Relaxed structures from a DFT study of SiMe2Cl2 adsorbed on hydroxylated monoclinic ZrO2(-111), with 4.5 bridging OH per nm²

They can include metastable forms and reference structures, such as a clean host or a free molecule. Learned potentials proposed many of the starting structures, and made any amorphous part.

A slab (C2Cl2H18O78SiZr36), relaxed in r2SCAN+rVV10 with the first 45 atoms held:
137
Lattice="11.9703 0 0 -4.9808 11.1149 0 0 0 31" pbc="T T F"
H 0.136 2.003 5.001
H 6.455 5.707 5.001
H 0.808 9.414 5
H 7.439 2.711 5.131
H 1.79 6.416 5.131
H -3.862 10.115 5.135
O -0.314 2.757 5.399
O 6.005 6.461 5.4
O 0.357 10.167 5.4
O 7.946 3.331 5.665
O 2.297 7.037 5.664
O -3.355 10.739 5.665
O 10.665 0.424 6.316
O 5.014 4.129 6.315
O -0.636 7.834 6.316
O 4.149 0.677 6.63
O 8.146 0.699 6.563
Zr 9.684 2.355 6.648
O -1.501 4.382 6.631
O 2.496 4.404 6.561
Zr 4.033 6.059 6.648
O -3.155 8.109 6.562
O 4.819 8.087 6.63
Zr -1.617 9.764 6.647
Zr 3.741 2.632 7.046
Zr -1.91 6.337 7.046
Zr 4.411 10.042 7.046
Zr 6.226 0.108 7.101
Zr 0.575 3.813 7.1
Zr 6.894 7.518 7.101
O 1.75 2.014 7.175
O 8.07 5.719 7.178
O 2.42 9.424 7.178
Zr 0.501 0.4 7.405
Zr 6.821 4.106 7.405
Zr 1.17 7.811 7.405
O 5.89 2.14 7.743
O 0.24 5.845 7.743
O 6.559 9.55 7.743
O -0.659 2.231 8.026
O 5.661 5.936 8.027
O 0.011 9.641 8.027
O 8.57 3.07 8.241
O 2.919 6.775 8.241
O -2.731 10.48 8.24
O 3.803 3.012 8.976
O -1.865 6.709 8.984
O 4.467 10.429 9.003
O 6.696 0.19 9.319
O 1.017 3.893 9.299
O 7.349 7.597 9.329
O 0.238 0.316 9.541
O 6.571 4.017 9.546
O 0.916 7.735 9.547
Zr 5.571 2.023 9.84
Zr -0.098 5.736 9.837
Zr 6.214 9.454 9.874
O 4.247 0.466 10.002
O 4.915 7.88 10.027
O -1.407 4.165 10.068
Zr -0.272 2.334 10.162
Zr 6.04 6.036 10.164
Zr 0.39 9.758 10.162
Zr -2.682 10.968 10.249
Zr 8.619 3.531 10.287
Zr 2.967 7.26 10.257
O 9.748 1.728 10.427
O 4.095 5.43 10.39
O -1.564 9.14 10.408
Zr 8.446 0.16 10.616
Zr 2.775 3.868 10.553
Zr -2.884 7.579 10.582
O 1.787 1.88 10.848
O 8.108 5.541 10.921
O 2.465 9.301 10.904
O 7.297 1.982 11.114
O 1.637 5.683 11.074
O -4.004 9.417 11.109
O 4.549 2.9 11.416
O -1.121 6.618 11.415
O 5.238 10.333 11.504
O -0.223 2.779 12.207
O 6.089 6.526 12.189
O 0.452 10.26 12.174
O 3.312 7.279 12.352
O -2.319 11.077 12.384
O 8.985 3.562 12.543
O 2.46 3.755 12.644
O -3.236 7.479 12.675
O 8.198 0.129 12.757
Zr 1.558 1.764 13.002
Zr 7.833 5.476 13.046
Zr 2.157 9.167 13.01
O 0.927 7.592 13.216
O 0.234 0.19 13.268
O 6.575 3.874 13.327
Zr 2.136 5.786 13.297
Zr -1.08 7.011 13.345
Zr -3.559 9.51 13.324
Zr 7.691 2.06 13.397
Zr 4.571 3.257 13.355
Zr 5.264 10.666 13.504
O 0.173 5.25 13.733
O 5.772 1.47 13.755
Zr -1.18 3.682 13.783
O 4.176 5.211 13.804
Zr 4.967 7.211 13.766
O -1.482 8.948 13.757
Zr -0.687 10.958 13.781
O 6.498 8.944 13.912
O 4.017 9.066 13.898
O -2.339 5.501 14.044
O 3.325 1.764 14.117
O 9.786 1.651 14.372
O 0.578 2.665 14.622
O 1.019 9.957 14.712
O 6.705 6.291 14.75
O 2.98 6.858 15.001
O -2.653 10.552 15.017
H 1.603 10.442 15.321
H 7.204 6.847 15.357
H 2.529 7.591 15.436
H 1.878 0.158 15.473
O 7.946 2.476 15.499
H 0.741 2.711 15.565
H 11.667 0.396 15.842
H 7.307 2.803 16.138
Cl 3.595 10.746 16.126
Si 9.476 1.7 16.221
Cl -1.483 3.912 16.335
C 11.16 0.889 16.679
H -0.113 1.61 17.113
H 10.97 0.131 17.441
C 8.82 2.064 17.982
H 8.408 3.072 18.076
H 8.052 1.348 18.28
H 9.636 1.994 18.706

A slab (C2Cl2H18O78SiZr36), relaxed in r2SCAN+rVV10 with the first 45 atoms held:
137
Lattice="11.9703 0 0 -4.9808 11.1149 0 0 0 31" pbc="T T F"
H 0.136 2.003 5.001
H 6.455 5.707 5.001
H 0.808 9.414 5
H 7.439 2.711 5.131
H 1.79 6.416 5.131
H -3.862 10.115 5.135
O -0.314 2.757 5.399
O 6.005 6.461 5.4
O 0.357 10.167 5.4
O 7.946 3.331 5.665
O 2.297 7.037 5.664
O -3.355 10.739 5.665
O 10.665 0.424 6.316
O 5.014 4.129 6.315
O -0.636 7.834 6.316
O 4.149 0.677 6.63
O 8.146 0.699 6.563
Zr 9.684 2.355 6.648
O -1.501 4.382 6.631
O 2.496 4.404 6.561
Zr 4.033 6.059 6.648
O -3.155 8.109 6.562
O 4.819 8.087 6.63
Zr -1.617 9.764 6.647
Zr 3.741 2.632 7.046
Zr -1.91 6.337 7.046
Zr 4.411 10.042 7.046
Zr 6.226 0.108 7.101
Zr 0.575 3.813 7.1
Zr 6.894 7.518 7.101
O 1.75 2.014 7.175
O 8.07 5.719 7.178
O 2.42 9.424 7.178
Zr 0.501 0.4 7.405
Zr 6.821 4.106 7.405
Zr 1.17 7.811 7.405
O 5.89 2.14 7.743
O 0.24 5.845 7.743
O 6.559 9.55 7.743
O -0.659 2.231 8.026
O 5.661 5.936 8.027
O 0.011 9.641 8.027
O 8.57 3.07 8.241
O 2.919 6.775 8.241
O -2.731 10.48 8.24
O 3.785 3.004 8.984
O -1.853 6.724 9.003
O 4.473 10.422 8.976
O 6.668 0.189 9.3
O 1.029 3.892 9.329
O 7.365 7.6 9.318
O 0.251 0.312 9.546
O 6.566 4.031 9.547
O 0.907 7.726 9.542
Zr 5.552 2.031 9.837
Zr 6.24 9.433 9.84
Zr -0.106 5.749 9.873
O -1.404 4.175 10.027
O 4.916 7.876 10.002
O 4.243 0.46 10.068
Zr -0.28 2.331 10.164
Zr 6.041 6.053 10.163
Zr 2.968 7.263 10.25
Zr 0.398 9.744 10.162
Zr 8.618 3.555 10.257
Zr -2.682 10.941 10.287
O 9.746 1.725 10.391
O 4.087 5.435 10.408
O -1.553 9.138 10.427
Zr 8.426 0.163 10.553
Zr 2.767 3.874 10.582
Zr -2.855 7.57 10.616
O 2.457 9.29 10.848
O 1.789 1.836 10.921
O 8.116 5.596 10.904
O 7.288 1.978 11.075
O 1.646 5.712 11.109
O -4.004 9.393 11.114
O 4.529 2.913 11.415
O 5.219 10.31 11.416
O -1.082 6.628 11.504
O -0.23 2.822 12.189
O 6.103 6.556 12.174
O 0.447 10.189 12.207
O 8.963 3.574 12.352
O 3.331 7.372 12.383
O -2.315 10.972 12.543
O 8.111 0.05 12.643
O 2.415 3.774 12.675
O -3.102 7.539 12.757
Zr 1.513 1.771 13.046
Zr 7.808 5.463 13.01
Zr 2.227 9.175 13.002
O 6.578 3.887 13.216
O 0.256 0.169 13.326
Zr 7.787 2.081 13.296
Zr 4.571 3.306 13.345
Zr 2.091 5.805 13.324
O 0.904 7.599 13.267
Zr -3.61 9.47 13.397
Zr 5.24 10.667 13.355
Zr -1.056 6.962 13.504
O 5.824 1.545 13.732
O 9.828 1.506 13.803
Zr -1.353 3.506 13.766
O 4.169 5.244 13.757
Zr 4.963 7.253 13.781
O 6.442 8.88 13.756
Zr -0.509 11.093 13.783
O 0.179 5.239 13.912
O -2.303 5.361 13.899
O 3.312 1.796 14.045
O 3.994 9.174 14.116
O -1.514 9.06 14.372
O 1.249 10.076 14.621
O 6.668 6.252 14.712
O 0.386 2.586 14.75
O 8.63 3.153 15.001
O 2.996 6.848 15.017
H 7.252 6.739 15.319
H 0.884 3.144 15.355
H 8.179 3.885 15.436
H 2.546 7.567 15.474
O -3.35 9.894 15.497
H 1.412 10.128 15.564
H 0.365 7.801 15.841
Cl -2.729 7.045 16.122
H -3.987 10.224 16.136
Si -1.824 9.109 16.22
Cl 4.177 0.206 16.336
C -0.142 8.294 16.678
H 0.557 9.011 17.114
H -0.336 7.534 17.437
C -2.483 9.474 17.979
H -2.867 10.492 18.079
H -3.274 8.777 18.262
H -1.677 9.371 18.709

A slab (C2Cl2H18O78SiZr36), relaxed in r2SCAN+rVV10 with the first 45 atoms held:
137
Lattice="11.9703 0 0 -4.9808 11.1149 0 0 0 31" pbc="T T F"
H 0.136 2.003 5.001
H 6.455 5.707 5.001
H 0.808 9.414 5
H 7.439 2.711 5.131
H 1.79 6.416 5.131
H -3.862 10.115 5.135
O -0.314 2.757 5.399
O 6.005 6.461 5.4
O 0.357 10.167 5.4
O 7.946 3.331 5.665
O 2.297 7.037 5.664
O -3.355 10.739 5.665
O 10.665 0.424 6.316
O 5.014 4.129 6.315
O -0.636 7.834 6.316
O 4.149 0.677 6.63
O 8.146 0.699 6.563
Zr 9.684 2.355 6.648
O -1.501 4.382 6.631
O 2.496 4.404 6.561
Zr 4.033 6.059 6.648
O -3.155 8.109 6.562
O 4.819 8.087 6.63
Zr -1.617 9.764 6.647
Zr 3.741 2.632 7.046
Zr -1.91 6.337 7.046
Zr 4.411 10.042 7.046
Zr 6.226 0.108 7.101
Zr 0.575 3.813 7.1
Zr 6.894 7.518 7.101
O 1.75 2.014 7.175
O 8.07 5.719 7.178
O 2.42 9.424 7.178
Zr 0.501 0.4 7.405
Zr 6.821 4.106 7.405
Zr 1.17 7.811 7.405
O 5.89 2.14 7.743
O 0.24 5.845 7.743
O 6.559 9.55 7.743
O -0.659 2.231 8.026
O 5.661 5.936 8.027
O 0.011 9.641 8.027
O 8.57 3.07 8.241
O 2.919 6.775 8.241
O -2.731 10.48 8.24
O 3.798 3.012 8.989
O -1.851 6.72 8.986
O 4.466 10.423 8.991
O 6.689 0.195 9.321
O 1.037 3.9 9.317
O 7.352 7.609 9.318
O 0.241 0.316 9.546
O 6.561 4.018 9.546
O 0.913 7.725 9.546
Zr 5.564 2.029 9.844
Zr -0.087 5.735 9.843
Zr 6.226 9.444 9.852
O 4.247 0.464 10.008
O -1.404 4.17 10.004
O 4.914 7.873 10.015
Zr -0.283 2.341 10.168
Zr 6.036 6.047 10.173
Zr 0.388 9.751 10.169
Zr 8.62 3.559 10.258
Zr 2.97 7.259 10.264
Zr -2.681 10.966 10.258
O 9.743 1.728 10.419
O 4.091 5.429 10.421
O -1.557 9.136 10.418
Zr 8.432 0.157 10.595
Zr 2.775 3.862 10.585
Zr -2.876 7.571 10.579
O 1.779 1.874 10.883
O 8.095 5.585 10.873
O 2.447 9.282 10.889
O 7.306 1.993 11.115
O 1.652 5.7 11.112
O -3.998 9.405 11.108
O 4.541 2.877 11.443
O -1.109 6.585 11.438
O 5.206 10.29 11.455
O -0.215 2.85 12.187
O 6.087 6.53 12.202
O 0.441 10.247 12.192
O 8.995 3.678 12.388
O 3.35 7.364 12.406
O -2.309 11.067 12.392
O 8.088 0.043 12.705
O 2.45 3.753 12.691
O -3.201 7.458 12.682
Zr 1.526 1.778 13.018
Zr 7.849 5.488 13.014
Zr 2.196 9.188 13.022
O 0.266 0.178 13.248
O 6.591 3.878 13.248
Zr 7.767 2.09 13.316
Zr 2.117 5.787 13.327
O 0.937 7.593 13.265
Zr -3.546 9.491 13.32
Zr 4.604 3.259 13.381
Zr -1.05 6.966 13.375
Zr 5.267 10.672 13.409
O 9.839 1.539 13.736
Zr -1.35 3.549 13.772
O 4.191 5.215 13.814
Zr 4.974 7.242 13.809
O -1.464 8.925 13.8
O 6.508 8.882 13.826
Zr -0.693 10.943 13.78
O 5.849 1.492 13.887
O 0.194 5.199 13.866
O 3.323 1.758 14.113
O -2.325 5.471 14.118
O 3.985 9.167 14.137
O 6.735 6.242 14.75
O 0.387 2.562 14.76
O 1.062 9.997 14.767
O 8.659 3.129 15.032
O 2.966 6.822 15.04
O -2.667 10.542 15.029
H 1.538 10.742 15.154
H 0.898 3.196 15.275
H 7.231 6.854 15.303
H 1.848 0.172 15.425
H 8.206 3.885 15.424
H 2.494 7.568 15.426
Cl 10.951 0.029 16.338
H 2.91 9.725 16.448
Cl 5.528 7.913 17.14
C 3.199 10.047 17.449
Si 5.018 9.849 17.644
H 2.91 11.093 17.582
H 2.659 9.437 18.177
C 5.686 10.199 19.329
H 6.768 10.063 19.352
H 10.442 0.113 19.617
H 5.237 9.526 20.062

A slab (C2Cl2H18O78SiZr36), relaxed in r2SCAN+rVV10 with the first 45 atoms held:
137
Lattice="11.9703 0 0 -4.9808 11.1149 0 0 0 31" pbc="T T F"
H 0.136 2.003 5.001
H 6.455 5.707 5.001
H 0.808 9.414 5
H 7.439 2.711 5.131
H 1.79 6.416 5.131
H -3.862 10.115 5.135
O -0.314 2.757 5.399
O 6.005 6.461 5.4
O 0.357 10.167 5.4
O 7.946 3.331 5.665
O 2.297 7.037 5.664
O -3.355 10.739 5.665
O 10.665 0.424 6.316
O 5.014 4.129 6.315
O -0.636 7.834 6.316
O 4.149 0.677 6.63
O 8.146 0.699 6.563
Zr 9.684 2.355 6.648
O -1.501 4.382 6.631
O 2.496 4.404 6.561
Zr 4.033 6.059 6.648
O -3.155 8.109 6.562
O 4.819 8.087 6.63
Zr -1.617 9.764 6.647
Zr 3.741 2.632 7.046
Zr -1.91 6.337 7.046
Zr 4.411 10.042 7.046
Zr 6.226 0.108 7.101
Zr 0.575 3.813 7.1
Zr 6.894 7.518 7.101
O 1.75 2.014 7.175
O 8.07 5.719 7.178
O 2.42 9.424 7.178
Zr 0.501 0.4 7.405
Zr 6.821 4.106 7.405
Zr 1.17 7.811 7.405
O 5.89 2.14 7.743
O 0.24 5.845 7.743
O 6.559 9.55 7.743
O -0.659 2.231 8.026
O 5.661 5.936 8.027
O 0.011 9.641 8.027
O 8.57 3.07 8.241
O 2.919 6.775 8.241
O -2.731 10.48 8.24
O 3.799 3.022 8.976
O -1.858 6.705 8.994
O 4.473 10.428 8.988
O 6.684 0.19 9.311
O 1.025 3.906 9.313
O 7.358 7.601 9.325
O 0.237 0.309 9.544
O 6.568 4.023 9.546
O 0.912 7.725 9.544
Zr 5.557 2.03 9.837
Zr -0.093 5.741 9.848
Zr 6.23 9.441 9.858
O 4.249 0.46 10.021
O -1.405 4.168 10.046
O 4.915 7.88 10.007
Zr -0.276 2.334 10.157
Zr 6.042 6.045 10.178
Zr 0.387 9.745 10.169
Zr 8.62 3.553 10.281
Zr 2.971 7.269 10.258
Zr -2.681 10.955 10.253
O 9.746 1.73 10.436
O 4.094 5.442 10.419
O -1.565 9.128 10.4
Zr 8.427 0.155 10.571
Zr 2.774 3.875 10.568
Zr -2.877 7.564 10.599
O 1.791 1.871 10.847
O 8.105 5.565 10.907
O 2.453 9.289 10.883
O 7.302 1.99 11.09
O 1.654 5.71 11.109
O -4.002 9.4 11.121
O 4.523 2.898 11.404
O -1.101 6.601 11.453
O 5.21 10.313 11.457
O -0.204 2.807 12.187
O 6.104 6.578 12.189
O 0.43 10.178 12.193
O 3.344 7.379 12.398
O -2.316 11.053 12.387
O 8.972 3.631 12.491
O 8.1 0.067 12.676
O 2.453 3.751 12.664
O -3.211 7.449 12.702
Zr 1.567 1.758 12.989
Zr 7.836 5.487 13.05
Zr 2.181 9.189 13.03
O 6.565 3.876 13.191
O 0.245 0.191 13.267
Zr 7.7 2.054 13.297
Zr 4.578 3.254 13.346
Zr 2.148 5.798 13.325
O 0.945 7.583 13.309
Zr -3.563 9.488 13.343
Zr -1.06 6.962 13.399
Zr 5.24 10.729 13.402
O 5.756 1.436 13.639
Zr -1.217 3.579 13.779
O 0.211 5.191 13.822
O 4.186 5.223 13.783
Zr 4.981 7.285 13.78
O -1.476 8.912 13.799
O 6.472 8.925 13.823
Zr -0.692 10.946 13.776
O 9.725 1.61 13.955
O 3.318 1.761 14.12
O -2.32 5.42 14.112
O 3.98 9.22 14.12
O 0.526 2.552 14.68
O 6.678 6.278 14.75
O 1.064 10.017 14.761
O 3.048 6.863 15.03
O -2.654 10.558 15.021
H 1.57 10.63 15.307
H 1.906 0.211 15.424
H 1.02 3.027 15.357
H 6.496 5.564 15.374
H 2.595 7.608 15.44
H 11.566 0.569 15.91
Cl 7.48 2.731 15.852
H 9.337 3.484 16.087
O 10.333 3.473 16.073
H 9.921 0.343 16.566
C 10.936 0.683 16.793
Si 10.864 2.462 17.298
H 11.336 0.061 17.597
Cl 0.808 3.127 17.752
H 8.779 2.44 18.578
C 9.806 2.75 18.782
H 9.8 3.806 19.058
H 10.178 2.178 19.634

A slab (C2Cl2H18O78SiZr36), relaxed in r2SCAN+rVV10 with the first 45 atoms held:
137
Lattice="11.9703 0 0 -4.9808 11.1149 0 0 0 31" pbc="T T F"
H 0.136 2.003 5.001
H 6.455 5.707 5.001
H 0.808 9.414 5
H 7.439 2.711 5.131
H 1.79 6.416 5.131
H -3.862 10.115 5.135
O -0.314 2.757 5.399
O 6.005 6.461 5.4
O 0.357 10.167 5.4
O 7.946 3.331 5.665
O 2.297 7.037 5.664
O -3.355 10.739 5.665
O 10.665 0.424 6.316
O 5.014 4.129 6.315
O -0.636 7.834 6.316
O 4.149 0.677 6.63
O 8.146 0.699 6.563
Zr 9.684 2.355 6.648
O -1.501 4.382 6.631
O 2.496 4.404 6.561
Zr 4.033 6.059 6.648
O -3.155 8.109 6.562
O 4.819 8.087 6.63
Zr -1.617 9.764 6.647
Zr 3.741 2.632 7.046
Zr -1.91 6.337 7.046
Zr 4.411 10.042 7.046
Zr 6.226 0.108 7.101
Zr 0.575 3.813 7.1
Zr 6.894 7.518 7.101
O 1.75 2.014 7.175
O 8.07 5.719 7.178
O 2.42 9.424 7.178
Zr 0.501 0.4 7.405
Zr 6.821 4.106 7.405
Zr 1.17 7.811 7.405
O 5.89 2.14 7.743
O 0.24 5.845 7.743
O 6.559 9.55 7.743
O -0.659 2.231 8.026
O 5.661 5.936 8.027
O 0.011 9.641 8.027
O 8.57 3.07 8.241
O 2.919 6.775 8.241
O -2.731 10.48 8.24
O 3.793 3.015 8.99
O -1.856 6.707 8.996
O 4.478 10.437 8.989
O 6.679 0.2 9.315
O 1.038 3.902 9.317
O 7.36 7.602 9.321
O 0.241 0.308 9.541
O 6.568 4.025 9.546
O 0.91 7.722 9.548
Zr -0.086 5.733 9.848
Zr 5.538 2.044 9.865
Zr 6.229 9.439 9.863
O 4.242 0.459 10.029
O -1.405 4.169 10.016
O 4.912 7.888 9.998
Zr -0.265 2.331 10.124
Zr 6.041 6.047 10.17
Zr 0.389 9.751 10.164
Zr 8.621 3.561 10.268
Zr 2.969 7.271 10.253
Zr -2.681 10.946 10.259
O 9.754 1.736 10.439
O 4.093 5.449 10.406
O -1.564 9.12 10.407
Zr 8.431 0.159 10.567
Zr 2.805 3.862 10.613
Zr -2.878 7.555 10.603
O 1.788 1.861 10.867
O 8.101 5.567 10.907
O 2.449 9.309 10.868
O 7.303 1.992 11.094
O 1.659 5.696 11.116
O -4.005 9.39 11.123
O 4.543 2.914 11.46
O -1.111 6.571 11.465
O 5.216 10.318 11.471
O -0.194 2.859 12.137
O 6.127 6.601 12.166
O 0.431 10.193 12.19
O 8.959 3.643 12.449
O 3.315 7.414 12.369
O -2.332 11.033 12.391
O 8.124 0.076 12.686
O 2.422 3.732 12.721
O -3.206 7.443 12.722
Zr 1.565 1.748 13.002
Zr 2.173 9.189 13.018
Zr 7.816 5.495 13.061
O 0.227 0.212 13.275
Zr 7.692 2.051 13.269
O 6.593 3.866 13.305
Zr 2.136 5.811 13.297
O 0.927 7.584 13.291
Zr -3.564 9.488 13.349
Zr -1.069 6.957 13.409
Zr 5.236 10.729 13.424
Zr 4.563 3.276 13.49
O 4.176 5.289 13.599
O 5.768 1.428 13.658
Zr -1.226 3.574 13.657
Zr 4.968 7.295 13.748
O 0.198 5.192 13.846
O -1.471 8.908 13.805
O 6.466 8.945 13.82
Zr -0.687 10.941 13.778
O 9.736 1.684 13.984
O 3.296 1.712 14.101
O -2.334 5.385 14.141
O 3.974 9.204 14.09
O 0.442 2.57 14.718
O 6.611 6.258 14.746
O 1.065 9.993 14.758
O 3.06 6.838 15.004
O -2.682 10.533 15.027
H 0.975 3.195 15.221
H 6.277 5.515 15.279
H 1.606 10.541 15.337
H 1.857 0.171 15.435
O 7.618 2.382 15.538
H 2.622 7.569 15.454
H 6.696 2.747 15.763
Cl 5.029 3.592 16.105
H -1.104 2.58 16.384
H 9.843 4.036 16.604
Cl 4.062 11.101 16.682
Si 8.523 1.995 16.879
C 10.055 3.022 16.965
H 10.4 3.111 17.997
H 6.54 1.539 18.265
C 7.443 2.143 18.366
H 7.131 3.18 18.506
H 7.979 1.818 19.26

A slab (C2Cl2H18O78SiZr36), relaxed in r2SCAN+rVV10 with the first 45 atoms held:
137
Lattice="11.9703 0 0 -4.9808 11.1149 0 0 0 31" pbc="T T F"
H 0.136 2.003 5.001
H 6.455 5.707 5.001
H 0.808 9.414 5
H 7.439 2.711 5.131
H 1.79 6.416 5.131
H -3.862 10.115 5.135
O -0.314 2.757 5.399
O 6.005 6.461 5.4
O 0.357 10.167 5.4
O 7.946 3.331 5.665
O 2.297 7.037 5.664
O -3.355 10.739 5.665
O 10.665 0.424 6.316
O 5.014 4.129 6.315
O -0.636 7.834 6.316
O 4.149 0.677 6.63
O 8.146 0.699 6.563
Zr 9.684 2.355 6.648
O -1.501 4.382 6.631
O 2.496 4.404 6.561
Zr 4.033 6.059 6.648
O -3.155 8.109 6.562
O 4.819 8.087 6.63
Zr -1.617 9.764 6.647
Zr 3.741 2.632 7.046
Zr -1.91 6.337 7.046
Zr 4.411 10.042 7.046
Zr 6.226 0.108 7.101
Zr 0.575 3.813 7.1
Zr 6.894 7.518 7.101
O 1.75 2.014 7.175
O 8.07 5.719 7.178
O 2.42 9.424 7.178
Zr 0.501 0.4 7.405
Zr 6.821 4.106 7.405
Zr 1.17 7.811 7.405
O 5.89 2.14 7.743
O 0.24 5.845 7.743
O 6.559 9.55 7.743
O -0.659 2.231 8.026
O 5.661 5.936 8.027
O 0.011 9.641 8.027
O 8.57 3.07 8.241
O 2.919 6.775 8.241
O -2.731 10.48 8.24
O 3.797 3.002 8.99
O -1.856 6.711 8.982
O 4.47 10.43 8.987
O 6.693 0.2 9.325
O 1.026 3.897 9.317
O 7.348 7.593 9.323
O 0.237 0.323 9.546
O 6.572 4.013 9.547
O 0.913 7.729 9.544
Zr 5.548 2.024 9.83
Zr -0.085 5.744 9.841
Zr 6.214 9.451 9.882
O 4.244 0.471 10.014
O -1.405 4.173 10.037
O 4.912 7.866 10.016
Zr -0.275 2.337 10.185
Zr 6.038 6.039 10.163
Zr 0.392 9.758 10.168
Zr 8.637 3.567 10.267
Zr 2.969 7.258 10.259
Zr -2.689 10.969 10.256
O 4.086 5.427 10.398
O -1.555 9.141 10.41
O 9.735 1.742 10.457
Zr 8.482 0.113 10.606
Zr 2.774 3.865 10.582
Zr -2.88 7.576 10.569
O 1.781 1.881 10.874
O 8.099 5.566 10.9
O 2.446 9.286 10.897
O 7.287 1.984 11.126
O 1.647 5.691 11.097
O -3.99 9.41 11.086
O 4.584 2.925 11.449
O -1.114 6.608 11.421
O 5.2 10.279 11.46
O -0.235 2.815 12.22
O 6.078 6.483 12.193
O 0.444 10.262 12.19
O 3.332 7.326 12.384
O -2.322 11.069 12.387
O 8.935 3.648 12.487
O 8.168 0.064 12.736
O 2.451 3.75 12.674
O -3.224 7.475 12.66
Zr 1.518 1.753 13.028
Zr 7.825 5.502 13.048
Zr 2.173 9.184 13.032
O 0.217 0.164 13.179
Zr 7.617 2.054 13.174
O 0.928 7.596 13.22
Zr 2.126 5.79 13.314
Zr -3.584 9.495 13.303
Zr 4.554 3.258 13.399
Zr -1.076 7.023 13.352
O 6.602 3.863 13.52
Zr 5.271 10.621 13.585
O 6.452 8.854 13.704
O 5.785 1.467 13.772
Zr -1.219 3.731 13.825
O 4.174 5.213 13.821
O 0.176 5.255 13.78
Zr 4.954 7.235 13.774
O -1.489 8.955 13.775
Zr -0.706 10.94 13.783
O 9.562 1.745 14.13
O 3.318 1.751 14.119
O -2.341 5.523 14.062
O 3.947 9.101 14.1
O 0.472 2.592 14.656
O 1.032 9.964 14.732
O 6.696 6.346 14.757
O 2.935 6.815 15.029
O -2.745 10.542 15.002
H 9.685 1.62 15.089
H 6.568 5.67 15.431
H 2.449 7.547 15.426
H 1.555 10.424 15.407
H 1.734 0.113 15.456
H 0.459 2.502 15.613
O 5.582 10.937 15.607
Cl 10.223 3.624 16.312
H 4.174 8.296 16.693
Cl 7.927 0.276 16.956
Si 4.946 10.623 17.041
H 5.809 8.365 17.366
C 4.811 8.811 17.412
H 10.741 1.515 18.195
C 10.741 0.445 18.411
H 4.407 8.632 18.41
H 11.777 0.112 18.519
H 10.234 0.282 19.363
